Relaxed structures from a DFT study of an O vacancy near the interface of SiO2 on the polar faces of GaN

They can include metastable forms and reference structures, such as a clean host or a free molecule. Learned potentials proposed many of the starting structures, and made any amorphous part.

A periodic cell (Ga158H12N150O145Si66, charge +1, net moment 1 μB), relaxed in HSE06:
531
Lattice="11.0371 11.4701 0 -11.9201 11.4701 0 0.483 -0.349 25.1699" pbc="T T T"
N 2.31 8.867 0.444
N -3.012 7.227 0.52
N -9.168 8.871 0.457
N -3.449 18.728 0.485
N -6.875 11.137 0.619
N 4.602 11.133 0.616
N -2.09 4.202 0.701
N 3.234 5.752 0.72
N 0.126 6.499 0.725
N -6.058 8.036 0.701
N 5.421 8.034 0.694
N -2.53 15.684 0.701
N -5.658 16.378 0.747
N 5.814 16.372 0.75
N 2.79 17.224 0.725
N -0.313 17.972 0.73
N -0.761 9.587 0.834
N 7.735 10.369 0.813
N -1.198 21.065 0.823
N -1.159 1.203 0.9
N 1.017 3.489 0.856
N -3.748 10.376 0.857
N 1.455 11.946 0.856
N -10.015 11.959 0.863
N -1.599 12.684 0.913
N -4.712 13.419 0.908
N 6.763 13.415 0.9
N 0.576 14.96 0.859
N -7.797 14.215 0.977
N 3.675 14.212 0.973
Ga -7.393 9.372 1.233
Ga 4.077 9.366 1.226
Ga -3.457 5.454 1.269
Ga 1.888 7.078 1.27
Ga -1.215 7.758 1.261
Ga -4.271 8.571 1.337
Ga 7.205 8.571 1.329
Ga -10.438 10.118 1.331
Ga 1.035 10.106 1.327
Ga -3.895 16.939 1.254
Ga 1.449 18.552 1.278
Ga -1.651 19.235 1.255
Ga -2.495 2.453 1.437
Ga 2.772 4.014 1.442
Ga -0.349 4.759 1.368
Ga 5.006 6.222 1.375
Ga -5.151 11.608 1.398
Ga 6.328 11.604 1.385
Ga -8.185 12.378 1.37
Ga 3.282 12.375 1.36
Ga -2.934 13.93 1.442
Ga 2.329 15.487 1.445
Ga -0.789 16.231 1.373
Ga 4.565 17.695 1.377
Ga 0.57 1.725 1.504
Ga -2.015 10.914 1.501
Ga 9.462 10.907 1.494
Ga 0.13 13.194 1.506
Ga -6.027 14.681 1.532
Ga 5.445 14.677 1.527
N 1.905 7.064 3.249
N -1.221 7.796 3.248
N -7.38 9.339 3.228
N 4.097 9.335 3.219
N -3.852 16.991 3.247
N -1.662 19.269 3.241
N -0.326 4.742 3.322
N -3.412 5.516 3.256
N -6.485 6.277 3.315
N 4.994 6.275 3.312
N -4.281 8.557 3.285
N 7.198 8.557 3.273
N -10.45 10.091 3.286
N 1.028 10.089 3.286
N 6.32 11.606 3.339
N -8.233 12.381 3.343
N 3.243 12.379 3.335
N -0.767 16.215 3.327
N 1.464 18.539 3.255
N 0.587 1.696 3.42
N -2.519 2.456 3.385
N 2.773 3.996 3.372
N -2.053 10.868 3.423
N 9.422 10.864 3.411
N -5.16 11.612 3.355
N 0.148 13.169 3.425
N -2.96 13.93 3.392
N -6.042 14.683 3.443
N 5.435 14.681 3.438
N 2.33 15.47 3.376
Ga 3.223 5.789 3.948
Ga 0.126 6.542 3.904
Ga -2.965 7.28 3.938
Ga -6.056 8.07 3.926
Ga 5.42 8.067 3.919
Ga -9.122 8.836 3.936
Ga 2.353 8.832 3.929
Ga 2.783 17.264 3.95
Ga -0.314 18.015 3.904
Ga -3.404 18.751 3.935
Ga -1.17 21.03 3.947
Ga -1.184 1.189 4.022
Ga 1.006 3.493 3.998
Ga -2.098 4.26 3.962
Ga -5.155 5.018 3.978
Ga -0.732 9.56 3.951
Ga -3.834 10.336 3.977
Ga 7.643 10.333 3.97
Ga -6.925 11.099 3.968
Ga 4.551 11.096 3.954
Ga -10.001 11.868 3.968
Ga 1.475 11.866 3.967
Ga -1.625 12.662 4.031
Ga -4.719 13.392 4.016
Ga 6.757 13.389 4.003
Ga -7.827 14.171 4.006
Ga 3.65 14.17 3.998
Ga 0.563 14.964 4.003
Ga -2.541 15.732 3.965
Ga -5.594 16.489 3.978
N 1.004 3.475 5.927
N -2.101 4.26 5.91
N -5.166 5.02 5.923
N 3.235 5.777 5.891
N 0.133 6.536 5.875
N -2.966 7.291 5.9
N -6.044 8.068 5.896
N 5.433 8.061 5.888
N -9.121 8.844 5.895
N 2.356 8.84 5.888
N -0.727 9.572 5.903
N -3.832 10.338 5.93
N 7.644 10.334 5.92
N -6.925 11.104 5.929
N 4.553 11.101 5.915
N -10.019 11.865 5.918
N 1.458 11.868 5.921
N 6.741 13.399 5.937
N 3.646 14.18 5.945
N 0.562 14.95 5.936
N -2.543 15.727 5.916
N -5.605 16.486 5.925
N 2.795 17.256 5.893
N -0.307 18.011 5.875
N -3.406 18.758 5.897
N -1.165 21.041 5.897
N -1.185 1.176 5.965
N -1.625 12.65 5.978
N -4.732 13.402 5.952
N -7.833 14.179 5.953
Ga -2.531 2.467 6.528
Ga -0.324 4.746 6.526
Ga 1.911 7.049 6.5
Ga -1.202 7.804 6.536
Ga 9.423 10.832 6.537
Ga 3.22 12.379 6.538
Ga 5.427 14.704 6.545
Ga 2.323 15.485 6.54
Ga -0.77 16.224 6.526
Ga 1.47 18.526 6.507
Ga -1.642 19.275 6.533
Ga 0.603 1.685 6.562
Ga 2.758 4.008 6.551
Ga -3.418 5.525 6.589
Ga -6.484 6.29 6.567
Ga 4.991 6.282 6.564
Ga -4.281 8.563 6.569
Ga 7.195 8.556 6.56
Ga -7.359 9.324 6.574
Ga 4.119 9.321 6.56
Ga -10.455 10.095 6.573
Ga 1.021 10.092 6.564
Ga -2.056 10.836 6.553
Ga -5.154 11.613 6.568
Ga 6.322 11.612 6.554
Ga -8.262 12.378 6.552
Ga 0.158 13.158 6.57
Ga -2.97 13.936 6.552
Ga -6.052 14.7 6.556
Ga -3.859 16.99 6.592
N 1.931 7.051 8.427
N 1.49 18.531 8.437
N 0.615 1.674 8.519
N 2.724 4.018 8.49
N -0.332 4.723 8.469
N -6.476 6.289 8.529
N 4.995 6.274 8.526
N -1.209 7.807 8.489
N -4.27 8.569 8.533
N 7.203 8.559 8.524
N -7.346 9.323 8.548
N 4.132 9.32 8.533
N -10.456 10.099 8.549
N 1.023 10.1 8.537
N -2.036 10.827 8.505
N 9.441 10.819 8.484
N -5.146 11.617 8.52
N 6.332 11.617 8.508
N -8.275 12.382 8.501
N 3.216 12.385 8.488
N 0.175 13.158 8.541
N -2.983 13.928 8.487
N 8.488 13.935 8.453
N -6.065 14.705 8.503
N 5.414 14.714 8.492
N 2.299 15.503 8.477
N -0.781 16.211 8.47
N -1.652 19.279 8.487
N -3.439 5.522 8.554
N -3.878 16.979 8.558
Ga 0.163 6.527 8.998
Ga -1.644 12.646 9.045
Ga 9.833 12.652 8.999
Ga 3.621 14.212 9.043
Ga -0.279 18.01 9.009
Ga -2.1 4.231 9.119
Ga 2.337 8.8 9.126
Ga 7.68 10.345 9.142
Ga -6.926 11.145 9.11
Ga 4.554 11.137 9.097
Ga -4.75 13.421 9.135
Ga 6.731 13.429 9.107
Ga -7.864 14.207 9.053
Ga 0.555 14.979 9.139
Ga -2.539 15.698 9.146
Ga 1.899 20.28 9.149
Ga 0.982 3.467 9.176
Ga 3.22 5.779 9.167
Ga -2.96 7.296 9.197
Ga -6.005 8.04 9.203
Ga 5.463 8.027 9.187
Ga -0.724 9.553 9.205
Ga -3.8 10.351 9.173
Ga -10.006 11.87 9.224
Ga 1.489 11.865 9.19
Ga -5.649 16.46 9.239
Ga 5.83 16.471 9.234
Ga 2.788 17.265 9.164
Ga -3.401 18.756 9.186
Ga -1.167 21.024 9.197
N 0.223 6.52 10.866
N -1.64 12.655 10.949
N 9.795 12.662 10.875
N -7.928 14.238 10.936
N 3.557 14.241 10.927
N -0.22 18.016 10.88
N -2.121 4.212 11.056
N 3.229 5.772 11.09
N -9.097 8.817 11.106
N 2.373 8.811 11.071
N -3.738 10.379 11.114
N 7.744 10.369 11.089
N -6.946 11.167 11.077
N 4.536 11.155 11.072
N -4.785 13.425 11.082
N 6.688 13.434 11.054
N -2.551 15.676 11.096
N 2.802 17.263 11.085
N 0.902 3.431 11.196
N -2.963 7.282 11.18
N 5.478 8.049 11.205
N -5.983 8.069 11.222
N -0.678 9.486 11.22
N 0.49 14.979 11.156
N -3.405 18.736 11.16
N -1.13 20.968 11.234
N -9.987 11.873 11.292
N 1.508 11.89 11.272
N -5.697 16.428 11.255
N 5.776 16.444 11.257
Ga 4.128 9.346 11.44
Ga -7.335 9.363 11.461
Ga 0.084 13.142 11.499
Ga -0.371 4.84 11.598
Ga -1.123 7.607 11.647
Ga 9.539 10.915 11.644
Ga 6.359 11.634 11.648
Ga 8.483 13.892 11.638
Ga -0.818 16.351 11.617
Ga 0.44 1.578 11.683
Ga -1.949 10.883 11.728
Ga -5.126 11.63 11.705
Ga -8.17 12.524 11.717
Ga 3.329 12.528 11.715
Ga -2.988 13.876 11.693
Ga -6.196 14.588 11.711
Ga 5.29 14.601 11.695
Ga -1.578 19.091 11.668
Ga 2.719 4.004 11.775
Ga -3.451 5.46 11.762
Ga 1.898 7.008 11.768
Ga 7.267 8.611 11.833
Ga 2.307 15.502 11.762
Ga -3.898 16.924 11.782
Ga 1.465 18.484 11.783
Ga -4.203 8.637 11.897
Ga 1.087 10.037 11.904
Ga 0.647 21.503 11.939
Ga 4.911 6.266 11.953
Ga 4.473 17.77 11.96
O -0.834 5.997 13.068
O -1.311 17.567 13.09
O 10.535 11.815 13.154
O -7.054 13.501 13.19
O 4.446 13.496 13.177
H 2.728 3.939 13.305
H 1.684 6.946 13.283
O -1.227 11.498 13.325
H 2.305 15.409 13.29
H 1.266 18.371 13.296
O -5.42 11.192 13.408
O 6.174 11.295 13.382
O -3.074 13.396 13.43
O 8.494 13.454 13.4
O -3.292 5.296 13.55
O 7.381 8.904 13.629
O 1.504 9.745 13.636
O -3.747 16.814 13.58
O -4.064 8.954 13.694
O 0.912 21.12 13.694
O 4.771 6.351 13.784
O 4.262 17.959 13.779
Si -1.872 5.541 14.241
Si 9.374 12.38 14.2
Si 7.044 10.329 14.31
Si -2.252 12.312 14.3
Si -2.338 17.102 14.278
Si -4.539 10.321 14.433
O 8.499 11.064 14.615
Si -6.998 13.842 14.798
Si 4.514 13.836 14.785
O 3.156 8.042 14.946
O -3.253 11.199 14.941
O -5.89 15.046 14.896
O 5.63 15.029 14.889
O -1.381 4.2 14.984
Si -9.274 9.425 15.028
Si 2.352 9.444 14.952
O 3.484 10.611 15.047
O -1.783 15.781 15.008
Si 3.913 6.627 15.122
O -8.149 10.6 15.077
O 2.56 19.491 15.122
Si 3.431 18.123 15.153
O 2.794 5.446 15.324
O -1.853 6.769 15.297
O -8.444 14.345 15.312
O 3.055 14.312 15.288
O 2.374 16.882 15.312
O -2.387 18.355 15.332
O -1.403 13.142 15.41
O -0.936 1.625 15.458
O 6.058 10.152 15.598
O 0.955 3.453 15.665
O -5.574 10.112 15.681
O -6.579 12.586 15.713
O 4.99 12.609 15.716
O 0.517 14.913 15.664
Si -0.606 3.149 15.921
Si 2.465 3.979 15.918
Si -1.06 14.643 15.906
Si 2.037 15.416 15.899
Si -6.88 11.014 16.001
Si 4.741 11.023 15.966
O -4.073 5.712 16.058
O -4.559 17.238 16.101
Si -5.165 15.704 16.186
Si 6.345 15.674 16.192
O 1.446 9.478 16.273
O 0.792 21.002 16.33
O -6.68 6.699 16.53
O 4.78 6.7 16.54
Si -2.948 6.839 16.467
Si -3.457 18.373 16.529
O -3.331 8.397 16.711
O -4.038 14.673 16.686
O 7.44 14.628 16.769
O 8.043 8.469 16.894
O -1.051 9.805 16.863
O 7.868 11.129 17.179
O -6.312 15.827 17.326
O 5.188 15.821 17.314
O -1.627 21.251 17.301
O -1.121 3.265 17.476
O 2.594 4.051 17.505
Si 0.43 9.529 17.494
Si -2.517 9.557 17.512
Si 8.729 9.791 17.488
O -7.314 10.779 17.539
O 4.389 10.767 17.527
O -1.593 14.743 17.455
O 2.208 15.479 17.481
O -3.476 10.839 17.717
Si -0.048 21.011 17.676
Si 4.851 17.324 17.843
Si 5.244 5.849 17.861
O -2.339 6.344 17.883
O -2.825 17.9 17.937
Si -3.117 14.56 18.021
Si -2.631 3.118 18.072
O 0.49 8.124 18.316
O 0.88 10.744 18.486
O 0.021 19.6 18.465
O -10.659 10.786 18.628
O -4.851 6.322 18.688
O 6.575 6.331 18.716
Si 7.557 11.706 18.666
O 8.213 13.148 18.845
O -3.374 13.181 18.794
Si 2.705 4.809 18.907
O 4.031 5.747 18.914
Si 2.344 16.241 18.875
O 3.644 17.209 18.9
O -2.118 9.133 19.029
Si -3.956 11.692 19.017
O -3.097 4.25 19.134
Si -3.322 5.87 19.083
Si 4.511 11.194 19.077
Si -7.094 11.264 19.063
O -3.594 15.715 19.064
O 1.06 17.189 19.127
Si -3.822 17.309 19.081
O 1.421 5.75 19.172
O 8.504 10.348 19.243
O -5.542 11.66 19.215
O 6.111 11.541 19.286
O -7.941 12.626 19.3
O 3.686 12.559 19.335
Si 0.974 7.246 19.589
Si 0.583 18.633 19.648
O 2.505 15.041 19.918
O 2.835 3.612 19.962
O -7.575 10.046 20.044
O 4.057 9.95 20.02
Si 0.757 11.263 20.02
O 2.275 7.964 20.227
Si -10.777 11.309 20.166
O 1.268 12.784 20.227
Si 2.735 13.496 20.28
Si -8.783 13.552 20.33
O 1.843 19.391 20.306
O 1.688 1.328 20.42
Si -2.044 10.056 20.364
O -3.329 11.025 20.359
O -2.861 6.544 20.465
O -0.777 11.054 20.463
O -3.327 17.917 20.484
O 10.605 11.255 20.587
O -0.243 7.083 20.664
O -0.63 18.308 20.691
Si 9.318 10.321 20.794
Si 2.868 9.291 20.931
Si -8.676 9.302 20.979
O 1.681 10.379 20.998
O -2.273 20.249 20.988
O -9.964 10.286 21.096
Si -2.101 18.655 21.231
Si -1.706 7.318 21.304
O -1.988 8.904 21.478
O 3.512 13.64 21.682
O -7.909 13.695 21.674
O 4.93 11.518 22.346
O -6.555 11.527 22.357
O -8.242 8.919 22.495
O 3.242 8.888 22.46
O -1.825 6.743 22.835
Si -7.062 12.966 22.822
Si 4.402 12.951 22.818
O -2.25 18.261 22.801
O -5.742 8.972 23.42
O 5.749 8.979 23.425
O 4.951 4.508 23.502
O -0.405 4.607 23.546
O 1.126 7.657 23.533
O 4.493 15.967 23.506
O -0.859 16.105 23.541
O 0.678 19.143 23.548
O -1.673 2.251 23.607
O -3.107 4.417 23.638
O 2.351 5.06 23.565
O -5.858 13.73 23.593
O -2.105 13.727 23.618
O 5.607 13.728 23.573
O -3.542 15.9 23.632
O 1.904 16.536 23.566
O 1.143 1.195 23.744
O -4.494 6.58 23.671
O 6.998 6.611 23.653
O 8.379 8.692 23.712
O 9.903 10.697 23.742
O 0.698 12.659 23.743
O 4.291 6.929 23.817
O -3.147 8.652 23.84
Si 2.302 8.7 23.79
Ga -5.862 10.71 23.795
O -1.559 10.669 23.84
Ga 5.598 10.715 23.808
O -4.12 11.235 23.826
O 7.344 11.249 23.801
O 3.847 18.399 23.823
Si 1.857 20.181 23.82
Ga 0.782 5.904 23.937
O -9.804 10.22 23.897
O 1.686 10.21 23.865
Ga 0.343 17.383 23.942
Si -3.375 18.576 23.92
Si -1.675 3.786 24.048
Si -2.943 7.069 23.954
O -8.208 12.533 23.954
O 3.279 12.504 23.967
Si -2.113 15.263 24.048
Ga -5.297 15.489 23.972
Ga 6.171 15.493 23.971
Ga -0.601 0.921 24.107
Si 3.798 5.398 24.095
Si -5.73 7.575 24.103
Si 5.746 7.577 24.099
Ga -1.05 12.379 24.109
Si 3.351 16.871 24.1
Si 8.452 10.202 24.224
Si -3.021 10.183 24.26
Si -9.583 11.768 24.28
Si 1.889 11.754 24.27
H 1.512 3.086 25.005
H -0.335 9.358 24.989
H 7.214 13.036 25.046
H 1.07 14.554 25.007
H -0.755 20.825 24.978
H -4.261 13.033 25.054
H -7.235 13.879 25.133
H 4.234 13.883 25.129
